Relaxed structures from a DFT study of these cases:
- HfCl4 adsorbed on a full inhibitor layer of ethanol (bound by EtOH → C2H5O* + ½ H2; 5.4 per nm²) on bare Co(0001)
- the reaction HfCl4 → HfCl3* + Cl* at a full inhibitor layer of ethanol (bound by EtOH → C2H5O* + ½ H2; 5.4 per nm²) on bare Co(0001)
- the reaction [C2H5O]* + HfCl4 → Cl* + [C2H5O]HfCl3 at a full inhibitor layer of ethanol (bound by EtOH → C2H5O* + ½ H2; 5.4 per nm²) on bare Co(0001)
- HfCl4 adsorbed on a full inhibitor layer of ethanol (bound by EtOH → C2H5O* + ½ H2; 5.4 per nm²), less one molecule per cell, on bare Co(0001)
- the reaction [C2H5O]* + HfCl4 → Cl* + [C2H5O]HfCl3 at a full inhibitor layer of ethanol (bound by EtOH → C2H5O* + ½ H2; 5.4 per nm²), less one molecule per cell, on bare Co(0001)
- the reaction HfCl4 → HfCl3* + Cl* at a full inhibitor layer of ethanol (bound by EtOH → C2H5O* + ½ H2; 5.4 per nm²), less one molecule per cell, on bare Co(0001)

They can include metastable forms and reference structures, such as a clean host or a free molecule. Learned potentials proposed many of the starting structures, and made any amorphous part.

A slab (C14Co112H35O7, net moment 202.4 μB), relaxed in r2SCAN+rVV10 with the first 56 atoms held:
168
Lattice="13.0347 0 0 -6.5174 11.2884 0 0 0 25" pbc="T T F"
Co 3.724 0.537 6
Co 10.242 0.537 6
Co -0.466 1.344 6
Co 6.052 1.344 6
Co 1.862 2.15 6
Co 8.38 2.15 6
Co 4.19 2.957 6
Co 10.707 2.957 6
Co 0 3.763 6
Co 6.517 3.763 6
Co 2.328 4.569 6
Co 8.845 4.569 6
Co -1.862 5.375 6
Co 4.655 5.375 6
Co 0.465 6.182 6
Co 6.983 6.182 6
Co -3.724 6.988 6
Co 2.793 6.988 6
Co -1.397 7.794 6
Co 5.121 7.794 6
Co 0.931 8.601 6
Co 7.448 8.601 6
Co -3.259 9.407 6
Co 3.259 9.407 6
Co -0.931 10.213 6
Co 5.586 10.213 6
Co -5.121 11.02 6
Co 1.397 11.02 6
Co 5.121 0.269 8.001
Co 11.638 0.269 8.001
Co 0.931 1.075 8.001
Co 7.448 1.075 8.001
Co 3.259 1.881 8.001
Co 9.776 1.881 8.001
Co -0.931 2.688 8.001
Co 5.586 2.688 8.001
Co 1.397 3.494 8.001
Co 7.914 3.494 8.001
Co 3.724 4.3 8.001
Co 10.242 4.3 8.001
Co -0.465 5.107 8.001
Co 6.052 5.107 8.001
Co 1.862 5.913 8.001
Co 8.38 5.913 8.001
Co -2.328 6.719 8.001
Co 4.19 6.719 8.001
Co 0 7.526 8.001
Co 6.517 7.526 8.001
Co -4.19 8.332 8.001
Co 2.328 8.332 8.001
Co -1.862 9.138 8.001
Co 4.655 9.138 8.001
Co 0.466 9.945 8.001
Co 6.983 9.945 8.001
Co -3.724 10.751 8.001
Co 2.793 10.751 8.001
Co 3.716 0.556 10.038
Co -0.449 1.341 10.049
Co 6.063 1.356 10.01
Co 6.534 3.787 10.033
Co 4.667 5.387 10.044
Co 0.45 6.207 10.035
Co 2.809 6.997 10.044
Co -3.234 9.429 10.041
Co 1.409 11.021 10.045
Co 10.256 0.552 10.064
Co 1.865 2.157 10.11
Co 8.402 2.153 10.053
Co 4.199 2.968 10.076
Co 10.718 2.964 10.064
Co 0.028 3.781 10.055
Co 2.342 4.565 10.073
Co 8.865 4.582 10.066
Co -1.85 5.377 10.064
Co 6.995 6.188 10.063
Co -3.71 6.984 10.05
Co -1.392 7.804 10.101
Co 5.139 7.794 10.103
Co 0.95 8.609 10.086
Co 7.458 8.606 10.05
Co 3.28 9.431 10.082
Co -0.917 10.219 10.075
Co 5.592 10.219 10.062
Co -5.108 11.024 10.061
Co 5.109 0.324 11.931
Co 7.41 1.081 11.944
Co -0.883 2.694 11.932
Co 5.641 2.701 11.935
Co 7.926 3.477 11.941
Co 1.81 5.925 11.91
Co -4.132 8.345 11.922
Co 11.643 0.257 12.009
Co 0.889 1.106 12.032
Co 3.305 1.909 12.039
Co 10.22 4.262 12.037
Co -0.416 5.11 12.043
Co 6.005 5.071 12.029
Co 8.391 5.901 12.016
Co 4.143 6.687 12.041
Co -2.365 6.754 12.026
Co 6.561 7.575 12.039
Co 2.381 8.337 12.017
Co 6.964 9.909 12.017
Co -3.662 10.761 12.036
Co 2.718 10.751 12.027
Co 9.767 1.935 12.052
Co 1.399 3.507 12.127
Co 3.734 4.323 12.069
Co 0.043 7.564 12.061
Co 4.693 9.117 12.054
Co -1.859 9.156 12.074
Co 0.473 9.975 12.068
O 10.249 0.522 13.382
O -1.861 5.392 13.38
O 6.978 6.157 13.386
O -5.112 11.023 13.376
O 2.869 3.198 13.467
O 3.734 8.073 13.454
O -0.473 8.911 13.466
C 10.358 0.489 14.799
C -1.846 5.415 14.802
C 6.99 6.067 14.805
H 1.841 6.78 14.825
C -5.187 10.988 14.796
C 3.094 3.102 14.872
H 6.428 3.987 14.912
H 8.169 4.271 14.856
C 3.533 8.104 14.859
C -0.546 9.046 14.88
H 7.05 9.003 14.919
H -2.131 10.497 14.881
H -0.513 11.203 14.863
H -0.999 3.456 14.959
H -4.219 9.072 14.963
H 0.392 0.182 15.096
H 11.037 1.292 15.105
H 8.539 1.59 15.134
H 3.526 2.116 15.081
H 10.272 3.49 15.059
H 3.844 3.852 15.149
H -2.726 5.978 15.142
H -0.948 5.959 15.12
H 3.394 5.973 15.063
H 2.95 9.002 15.101
H 4.303 10.823 15.08
H 1.82 11.126 15.132
H 2.161 0.293 15.195
H 6.025 6.438 15.174
H 7.777 6.731 15.179
H 1.073 2.555 15.341
C 7.226 4.646 15.265
C 2.812 6.86 15.324
H -1.175 8.235 15.265
H 4.513 8.197 15.345
H 0.466 8.914 15.284
C -5.133 9.567 15.307
C -1.117 10.39 15.275
C 9 0.649 15.444
C -1.85 4.011 15.357
H 1.386 4.294 15.397
C 1.805 3.312 15.629
H -1.788 4.025 16.449
H 7.273 4.601 16.357
H 2.657 6.88 16.406
H -5.158 9.55 16.4
H -1.145 10.486 16.364
H 9.088 0.637 16.534
H 1.975 3.244 16.707

A slab (C14Cl4Co112H35HfO7, net moment 202.7 μB), relaxed in r2SCAN+rVV10 with the first 56 atoms held:
173
Lattice="13.0347 0 0 -6.5174 11.2884 0 0 0 27.5" pbc="T T F"
Co 3.724 0.537 6
Co 10.242 0.537 6
Co -0.466 1.344 6
Co 6.052 1.344 6
Co 1.862 2.15 6
Co 8.38 2.15 6
Co 4.19 2.957 6
Co 10.707 2.957 6
Co 0 3.763 6
Co 6.517 3.763 6
Co 2.328 4.569 6
Co 8.845 4.569 6
Co -1.862 5.375 6
Co 4.655 5.375 6
Co 0.465 6.182 6
Co 6.983 6.182 6
Co -3.724 6.988 6
Co 2.793 6.988 6
Co -1.397 7.794 6
Co 5.121 7.794 6
Co 0.931 8.601 6
Co 7.448 8.601 6
Co -3.259 9.407 6
Co 3.259 9.407 6
Co -0.931 10.213 6
Co 5.586 10.213 6
Co -5.121 11.02 6
Co 1.397 11.02 6
Co 5.121 0.269 8.001
Co 11.638 0.269 8.001
Co 0.931 1.075 8.001
Co 7.448 1.075 8.001
Co 3.259 1.881 8.001
Co 9.776 1.881 8.001
Co -0.931 2.688 8.001
Co 5.586 2.688 8.001
Co 1.397 3.494 8.001
Co 7.914 3.494 8.001
Co 3.724 4.3 8.001
Co 10.242 4.3 8.001
Co -0.465 5.107 8.001
Co 6.052 5.107 8.001
Co 1.862 5.913 8.001
Co 8.38 5.913 8.001
Co -2.328 6.719 8.001
Co 4.19 6.719 8.001
Co 0 7.526 8.001
Co 6.517 7.526 8.001
Co -4.19 8.332 8.001
Co 2.328 8.332 8.001
Co -1.862 9.138 8.001
Co 4.655 9.138 8.001
Co 0.466 9.945 8.001
Co 6.983 9.945 8.001
Co -3.724 10.751 8.001
Co 2.793 10.751 8.001
Co 3.719 0.558 10.018
Co 6.067 1.356 10.007
Co 0.019 3.771 10.045
Co 6.527 3.794 10.032
Co 8.86 4.588 10.049
Co 4.668 5.38 10.04
Co 0.451 6.204 10.032
Co -3.718 6.99 10.04
Co 2.804 6.995 10.027
Co -3.232 9.424 10.016
Co 1.398 11.013 10.025
Co 10.247 0.571 10.055
Co -0.444 1.337 10.063
Co 1.856 2.142 10.118
Co 8.404 2.155 10.054
Co 4.193 2.962 10.071
Co 10.703 2.955 10.076
Co 2.341 4.565 10.068
Co -1.856 5.372 10.058
Co 6.981 6.201 10.059
Co -1.39 7.795 10.08
Co 5.127 7.828 10.123
Co 0.947 8.609 10.101
Co 7.451 8.619 10.07
Co 3.297 9.401 10.077
Co -0.91 10.218 10.069
Co -5.134 11.018 10.081
Co 5.574 10.203 10.155
Co 5.119 0.321 11.92
Co 7.441 1.041 11.934
Co -0.912 2.716 11.946
Co 5.647 2.683 11.927
Co 7.917 3.493 11.916
Co 1.808 5.946 11.901
Co -4.125 8.344 11.912
Co 2.791 10.753 11.948
Co 11.577 0.298 12
Co 3.288 1.913 12.045
Co 3.745 4.297 12.045
Co 10.214 4.281 12.018
Co -0.415 5.119 12.013
Co 8.385 5.918 11.988
Co -2.361 6.741 12.011
Co 4.207 6.669 11.972
Co 0.001 7.569 12.046
Co 6.553 7.557 12.028
Co 2.347 8.401 12.033
Co -1.847 9.15 12.022
Co -3.639 10.755 11.978
Co 0.945 1.079 12.098
Co 9.714 1.892 12.102
Co 1.425 3.54 12.066
Co 6.029 5.056 12.057
Co 6.983 9.874 12.14
Co 0.495 9.973 12.114
Co 4.626 9.134 12.397
O -1.84 5.385 13.375
O 7.007 6.198 13.413
O 3.445 7.612 13.449
O -4.926 10.951 13.411
O 2.917 3.214 13.493
O -0.54 8.936 13.474
Cl -0.594 1.624 13.935
H 8.498 3.71 14.238
O 9.336 1.863 14.272
H 1.549 5.844 14.371
H -1.963 10.99 14.433
Hf 10.296 0.183 14.601
Cl 5.482 9.567 14.583
H 6.68 2.09 14.711
C 7.532 6.277 14.744
H 1.165 7.536 14.732
H -3.645 9.166 14.744
C 3.469 3.104 14.818
C -1.699 5.68 14.771
H -1.071 6.571 14.849
C 3.253 7.105 14.778
H 8.123 7.194 14.808
C -0.902 9.172 14.843
C -4.673 11.043 14.819
H 2.66 0.471 14.947
H 4.024 2.159 14.87
H 4.202 3.91 14.942
H 8.216 5.437 14.889
H 3.92 6.25 14.903
H -0.257 11.208 14.864
C 8.652 2.897 14.963
C 1.82 6.707 14.996
H -0.11 4.284 15.086
H -1.789 8.572 15.059
C -1.157 10.635 15.084
H -2.691 5.929 15.164
H 0.956 0.159 15.306
C -4.315 9.705 15.418
C 7.333 2.426 15.522
H -1.694 3.643 15.507
C -1.074 4.538 15.526
H 3.551 7.889 15.476
H -0.088 8.821 15.48
H -5.206 9.104 15.583
Cl 2.108 10.15 15.622
H 1.614 2.443 15.699
H 5.839 5.357 15.695
H 5.821 7.133 15.736
H 9.302 3.272 15.761
C 6.456 6.252 15.799
C 2.404 3.171 15.883
H 1.953 4.161 15.925
H 6.838 3.253 16.038
H 1.651 6.441 16.043
H -1.437 10.813 16.125
H 7.477 1.608 16.229
H -3.81 9.845 16.377
H -0.918 4.824 16.57
Cl 11.103 0.903 16.755
H 6.92 6.232 16.789
H 2.846 2.958 16.86

A slab (C14Cl4Co112H35HfO7, net moment 202.6 μB), relaxed in r2SCAN+rVV10 with the first 56 atoms held:
173
Lattice="13.0347 0 0 -6.5174 11.2884 0 0 0 27.5" pbc="T T F"
Co 3.724 0.537 6
Co 10.242 0.537 6
Co -0.466 1.344 6
Co 6.052 1.344 6
Co 1.862 2.15 6
Co 8.38 2.15 6
Co 4.19 2.957 6
Co 10.707 2.957 6
Co 0 3.763 6
Co 6.517 3.763 6
Co 2.328 4.569 6
Co 8.845 4.569 6
Co -1.862 5.375 6
Co 4.655 5.375 6
Co 0.465 6.182 6
Co 6.983 6.182 6
Co -3.724 6.988 6
Co 2.793 6.988 6
Co -1.397 7.794 6
Co 5.121 7.794 6
Co 0.931 8.601 6
Co 7.448 8.601 6
Co -3.259 9.407 6
Co 3.259 9.407 6
Co -0.931 10.213 6
Co 5.586 10.213 6
Co -5.121 11.02 6
Co 1.397 11.02 6
Co 5.121 0.269 8.001
Co 11.638 0.269 8.001
Co 0.931 1.075 8.001
Co 7.448 1.075 8.001
Co 3.259 1.881 8.001
Co 9.776 1.881 8.001
Co -0.931 2.688 8.001
Co 5.586 2.688 8.001
Co 1.397 3.494 8.001
Co 7.914 3.494 8.001
Co 3.724 4.3 8.001
Co 10.242 4.3 8.001
Co -0.465 5.107 8.001
Co 6.052 5.107 8.001
Co 1.862 5.913 8.001
Co 8.38 5.913 8.001
Co -2.328 6.719 8.001
Co 4.19 6.719 8.001
Co 0 7.526 8.001
Co 6.517 7.526 8.001
Co -4.19 8.332 8.001
Co 2.328 8.332 8.001
Co -1.862 9.138 8.001
Co 4.655 9.138 8.001
Co 0.466 9.945 8.001
Co 6.983 9.945 8.001
Co -3.724 10.751 8.001
Co 2.793 10.751 8.001
Co 3.74 0.536 10.048
Co 10.247 0.555 10.048
Co 6.045 1.35 10.026
Co 1.86 2.136 10.025
Co 0.004 3.775 10.03
Co 6.55 3.771 10.032
Co -1.86 5.369 10.05
Co 0.458 6.197 10.024
Co 2.813 6.999 10.048
Co -3.249 9.413 10.028
Co -0.456 1.338 10.055
Co 8.382 2.173 10.074
Co 4.188 2.99 10.052
Co 10.714 2.955 10.057
Co 2.352 4.563 10.054
Co 8.849 4.568 10.074
Co 4.625 5.371 10.063
Co 6.987 6.206 10.062
Co -3.71 6.985 10.081
Co -1.391 7.797 10.074
Co 5.138 7.779 10.101
Co 0.954 8.633 10.066
Co 7.453 8.62 10.11
Co 3.293 9.426 10.068
Co -0.913 10.222 10.123
Co 5.603 10.219 10.072
Co -5.112 11.021 10.066
Co 1.403 11.021 10.074
Co 7.415 1.124 11.929
Co 3.299 1.905 11.92
Co -0.896 2.683 11.927
Co 5.565 2.74 11.944
Co 1.383 3.483 11.919
Co 5.974 5.113 11.93
Co 1.841 5.902 11.905
Co 5.133 0.342 12.039
Co 11.646 0.271 12.006
Co 0.95 1.13 12.015
Co 9.767 1.938 12.034
Co 10.22 4.26 12.015
Co -0.417 5.102 12.007
Co 8.324 5.883 12.012
Co -2.312 6.732 12.007
Co 0.094 7.55 12.005
Co -4.146 8.323 12.029
Co 2.393 8.303 11.988
Co -1.882 9.122 12.034
Co 4.724 9.115 12.04
Co -3.649 10.732 12.01
Co 2.749 10.712 12.002
Co 7.873 3.524 12.111
Co 4.222 6.704 12.134
Co 6.58 7.526 12.112
Co 6.959 9.972 12.077
Co 3.669 4.302 12.203
Co 0.466 9.937 12.208
O 10.199 0.516 13.374
O -1.841 5.35 13.379
O 8.053 7.223 13.43
O 3.704 8.158 13.449
O -4.995 11.158 13.419
O -0.595 8.679 13.461
Cl 6.723 0.235 13.89
O 3.356 4.119 14.289
H 1.6 3.083 14.391
Cl 7.873 3.715 14.501
Hf 5.312 3.894 14.456
H 1.457 4.833 14.528
H 2.7 1.126 14.553
H -0.756 3.243 14.591
C 2.022 0.278 14.706
C 10.634 0.405 14.739
H 1.59 7.16 14.673
H 10.521 3.195 14.844
C 2.06 3.974 14.849
C -1.678 5.165 14.787
C 8.247 7.223 14.85
C 3.364 8.344 14.826
H 11.407 1.157 14.885
C -0.6 8.648 14.894
H 2.86 9.311 14.909
H 4.592 10.713 14.85
H -3.713 7.325 15.028
H -2.699 9.032 14.966
H -5.259 9.294 15.006
C -1.592 3.701 15.131
H -0.761 5.681 15.091
H -3.891 10.753 15.106
H 7.92 6.257 15.234
H -0.604 7.601 15.199
H 0.334 9.097 15.244
H 0.353 1.495 15.31
H -2.528 5.628 15.296
H 3.023 6.291 15.259
C 2.479 7.229 15.306
H 6.413 8.214 15.318
H -1.708 10.449 15.336
H 4.292 8.377 15.406
C 7.483 8.357 15.472
C -1.792 9.372 15.469
H 9.016 1.554 15.591
C 0.917 0.633 15.667
C 9.522 0.6 15.741
H 2.253 11.103 15.682
H -6.289 11.087 15.801
Cl 5.097 2.071 15.967
Cl 5.496 5.7 16.004
H -1.438 3.565 16.205
H 2.168 7.404 16.34
C 2.086 3.863 16.357
H 7.675 8.411 16.546
H -1.883 9.157 16.537
H 1.35 0.884 16.638
H 9.952 0.589 16.747
H 2.626 2.975 16.678
H 1.061 3.806 16.729
H 2.569 4.734 16.801

A slab (C14Cl4Co112H35HfO7, net moment 202.4 μB), relaxed in r2SCAN+rVV10 with the first 56 atoms held:
173
Lattice="13.0347 0 0 -6.5174 11.2884 0 0 0 27.5" pbc="T T F"
Co 3.724 0.537 6
Co 10.242 0.537 6
Co -0.466 1.344 6
Co 6.052 1.344 6
Co 1.862 2.15 6
Co 8.38 2.15 6
Co 4.19 2.957 6
Co 10.707 2.957 6
Co 0 3.763 6
Co 6.517 3.763 6
Co 2.328 4.569 6
Co 8.845 4.569 6
Co -1.862 5.375 6
Co 4.655 5.375 6
Co 0.465 6.182 6
Co 6.983 6.182 6
Co -3.724 6.988 6
Co 2.793 6.988 6
Co -1.397 7.794 6
Co 5.121 7.794 6
Co 0.931 8.601 6
Co 7.448 8.601 6
Co -3.259 9.407 6
Co 3.259 9.407 6
Co -0.931 10.213 6
Co 5.586 10.213 6
Co -5.121 11.02 6
Co 1.397 11.02 6
Co 5.121 0.269 8.001
Co 11.638 0.269 8.001
Co 0.931 1.075 8.001
Co 7.448 1.075 8.001
Co 3.259 1.881 8.001
Co 9.776 1.881 8.001
Co -0.931 2.688 8.001
Co 5.586 2.688 8.001
Co 1.397 3.494 8.001
Co 7.914 3.494 8.001
Co 3.724 4.3 8.001
Co 10.242 4.3 8.001
Co -0.465 5.107 8.001
Co 6.052 5.107 8.001
Co 1.862 5.913 8.001
Co 8.38 5.913 8.001
Co -2.328 6.719 8.001
Co 4.19 6.719 8.001
Co 0 7.526 8.001
Co 6.517 7.526 8.001
Co -4.19 8.332 8.001
Co 2.328 8.332 8.001
Co -1.862 9.138 8.001
Co 4.655 9.138 8.001
Co 0.466 9.945 8.001
Co 6.983 9.945 8.001
Co -3.724 10.751 8.001
Co 2.793 10.751 8.001
Co 10.262 0.55 10.03
Co 3.721 0.556 10.032
Co 6.084 1.354 10.043
Co 0.021 3.784 10.037
Co 6.529 3.79 10.026
Co 4.664 5.372 10.036
Co 0.448 6.201 10.04
Co -3.715 6.988 10.023
Co 2.793 7.031 10.047
Co -3.245 9.421 10.012
Co 3.271 9.399 10.018
Co -0.921 10.217 10.047
Co 1.372 11.048 10.05
Co -0.442 1.344 10.053
Co 8.379 2.13 10.081
Co 1.87 2.156 10.105
Co 4.198 2.967 10.087
Co 10.715 2.971 10.058
Co 2.348 4.583 10.07
Co 8.867 4.577 10.051
Co -1.848 5.367 10.072
Co 6.985 6.193 10.072
Co -1.377 7.793 10.075
Co 5.15 7.788 10.072
Co 0.972 8.617 10.147
Co 7.441 8.603 10.101
Co 5.609 10.238 10.096
Co -5.119 11.008 10.068
Co 5.129 0.327 11.92
Co -0.857 2.697 11.946
Co 5.656 2.672 11.939
Co 7.925 3.482 11.924
Co 1.831 5.968 11.919
Co 4.151 6.672 11.921
Co -4.127 8.336 11.908
Co 2.771 10.705 11.898
Co 11.556 0.302 12.015
Co 0.924 1.093 12.013
Co 9.799 1.9 11.979
Co 6.012 5.042 12.045
Co 8.386 5.917 11.983
Co -2.36 6.737 11.993
Co -1.861 9.152 11.985
Co 4.624 9.167 11.968
Co -3.664 10.751 12.008
Co 3.322 1.907 12.056
Co 1.406 3.536 12.065
Co 3.73 4.32 12.092
Co 10.194 4.295 12.064
Co -0.408 5.12 12.05
Co 6.502 7.537 12.143
Co 0.012 7.558 12.08
Co 6.96 9.903 12.144
Co 0.441 9.977 12.058
Co 7.511 1.055 12.216
Co 2.366 8.343 12.226
O -1.865 5.39 13.401
O 7.054 6.023 13.405
O -0.581 8.921 13.442
O -5.03 11.074 13.396
O 2.784 3.21 13.456
Cl 11.261 1.843 13.857
Cl 5.747 8.818 13.929
O 7.976 0.925 14.241
O 2.354 8.574 14.264
H -2.317 10.829 14.38
H 8.306 2.92 14.528
H 3.469 6.89 14.59
Hf 2.57 10.55 14.622
C -2.005 5.777 14.776
C 7.301 5.952 14.809
H -2.875 6.441 14.842
C -1.106 9.094 14.77
H -3.978 9.254 14.833
C -4.984 11.157 14.829
H -0.629 11.179 14.775
H 5.864 2.473 14.86
C 2.783 3.362 14.88
H 1.056 6.352 14.891
H -1.981 8.447 14.865
H 0.794 4.142 14.969
H 7.96 5.094 14.985
H -1.118 6.358 15.042
C -1.473 10.533 15.011
H 2.286 0.625 15.072
C 7.956 2.061 15.118
H 3.265 4.317 15.114
H 7.842 6.861 15.098
H 0.555 0.219 15.17
H 0.875 2.395 15.169
H 5.434 4.981 15.213
C 2.803 7.548 15.164
H 3.4 2.562 15.305
C 1.373 3.332 15.415
H 9.988 4.009 15.429
H 5.43 6.724 15.544
H -0.343 8.767 15.474
C -4.632 9.835 15.489
C 6.023 5.814 15.601
C 6.579 2.317 15.676
H -1.305 3.949 15.697
C -2.175 4.603 15.707
C 1.638 6.771 15.717
H 7.517 9.243 15.704
H 8.676 1.899 15.931
H 3.388 8.006 15.97
Cl 4.467 10.858 16.024
H -1.736 10.69 16.059
H 6.247 1.481 16.291
H 6.598 3.215 16.296
H 1.998 5.951 16.342
H 1 7.409 16.327
H -4.101 10.014 16.426
H 1.371 3.455 16.501
H -2.32 4.974 16.725
H 6.255 5.619 16.651
Cl 1.319 10.296 16.68

A slab (C12ClCo112H30O6, net moment 202.3 μB), relaxed in r2SCAN+rVV10 with the first 56 atoms held:
161
Lattice="13.0347 0 0 -6.5174 11.2884 0 0 0 27.5" pbc="T T F"
Co 3.724 0.537 6
Co 10.242 0.537 6
Co -0.466 1.344 6
Co 6.052 1.344 6
Co 1.862 2.15 6
Co 8.38 2.15 6
Co 4.19 2.957 6
Co 10.707 2.957 6
Co 0 3.763 6
Co 6.517 3.763 6
Co 2.328 4.569 6
Co 8.845 4.569 6
Co -1.862 5.375 6
Co 4.655 5.375 6
Co 0.465 6.182 6
Co 6.983 6.182 6
Co -3.724 6.988 6
Co 2.793 6.988 6
Co -1.397 7.794 6
Co 5.121 7.794 6
Co 0.931 8.601 6
Co 7.448 8.601 6
Co -3.259 9.407 6
Co 3.259 9.407 6
Co -0.931 10.213 6
Co 5.586 10.213 6
Co -5.121 11.02 6
Co 1.397 11.02 6
Co 5.121 0.269 8.001
Co 11.638 0.269 8.001
Co 0.931 1.075 8.001
Co 7.448 1.075 8.001
Co 3.259 1.881 8.001
Co 9.776 1.881 8.001
Co -0.931 2.688 8.001
Co 5.586 2.688 8.001
Co 1.397 3.494 8.001
Co 7.914 3.494 8.001
Co 3.724 4.3 8.001
Co 10.242 4.3 8.001
Co -0.465 5.107 8.001
Co 6.052 5.107 8.001
Co 1.862 5.913 8.001
Co 8.38 5.913 8.001
Co -2.328 6.719 8.001
Co 4.19 6.719 8.001
Co 0 7.526 8.001
Co 6.517 7.526 8.001
Co -4.19 8.332 8.001
Co 2.328 8.332 8.001
Co -1.862 9.138 8.001
Co 4.655 9.138 8.001
Co 0.466 9.945 8.001
Co 6.983 9.945 8.001
Co -3.724 10.751 8.001
Co 2.793 10.751 8.001
Co 3.719 0.563 10.041
Co -0.452 1.332 10.039
Co 6.077 1.357 10.022
Co 0.025 3.78 10.036
Co 6.54 3.79 10.048
Co 4.673 5.376 10.044
Co 0.46 6.203 10.037
Co -3.704 6.985 10.048
Co 2.81 6.997 10.008
Co -3.229 9.431 10.047
Co 10.245 0.551 10.083
Co 1.872 2.155 10.109
Co 8.389 2.159 10.07
Co 4.192 2.969 10.085
Co 10.706 2.964 10.051
Co 2.343 4.573 10.075
Co 8.859 4.579 10.068
Co -1.846 5.382 10.062
Co 6.994 6.2 10.063
Co -1.391 7.801 10.11
Co 5.138 7.814 10.062
Co 0.938 8.619 10.076
Co 7.463 8.608 10.06
Co 3.282 9.426 10.055
Co -0.915 10.219 10.082
Co 5.605 10.222 10.1
Co -5.107 11.022 10.06
Co 1.417 11.025 10.058
Co 5.109 0.326 11.926
Co -0.9 2.677 11.916
Co 5.608 2.695 11.922
Co 1.856 5.959 11.929
Co 4.178 6.725 11.935
Co -4.13 8.344 11.926
Co 2.361 8.305 11.925
Co 11.602 0.291 12.02
Co 7.417 1.025 12.026
Co 0.888 1.107 12.02
Co 9.818 1.913 12.045
Co 7.911 3.522 12.005
Co 10.253 4.293 12.003
Co -0.396 5.11 12.024
Co 6.008 5.074 12.038
Co 8.399 5.918 12.003
Co 6.508 7.573 12.04
Co 7.002 9.892 12.036
Co 2.786 10.707 12.018
Co -3.656 10.769 12.039
Co 3.297 1.918 12.087
Co 1.386 3.511 12.07
Co 3.738 4.333 12.077
Co -2.362 6.752 12.051
Co 0.043 7.547 12.05
Co 4.667 9.145 12.056
Co -1.858 9.161 12.097
Co 0.471 9.966 12.079
O 8.342 2.16 13.38
O -1.824 5.346 13.388
O 7.005 6.172 13.376
O -5.113 11.049 13.367
O 2.765 3.287 13.464
O -0.456 8.841 13.454
Cl 4.195 10.534 13.948
H 6.389 3.375 14.749
H 6.126 1.633 14.839
C 8.202 2.215 14.796
H 10.987 3.042 14.772
H -0.372 3.573 14.822
C -1.798 5.188 14.803
H 2.979 5.598 14.827
C 7.16 6.172 14.791
C -5.121 11.112 14.791
C 2.723 3.457 14.88
H 1.298 5.072 14.856
C -0.502 8.789 14.878
H -4.173 9.201 15.028
H 0.482 0.345 15.099
H 2.263 0.42 15.101
H 7.624 5.222 15.081
H 7.854 6.978 15.052
H 5.343 7.274 15.135
H 7.088 9.156 15.076
H -1.449 10.705 15.073
H 8.584 1.272 15.206
C 6.761 2.447 15.195
H 8.837 3.028 15.169
C -1.375 3.79 15.199
H -2.801 5.418 15.185
H 5.165 5.516 15.227
H -1.1 5.928 15.212
H -1.384 8.202 15.161
H 0.395 8.259 15.223
H 0.32 10.745 15.171
H 2.021 2.719 15.285
H 3.722 3.232 15.273
C 2.295 4.859 15.251
C -5.065 9.725 15.383
C 5.824 6.351 15.473
C -0.57 10.18 15.457
H 6.673 2.517 16.283
H -1.375 3.687 16.287
H 2.278 4.976 16.338
H -5.039 9.774 16.475
H -0.629 10.14 16.548
H 5.95 6.393 16.558
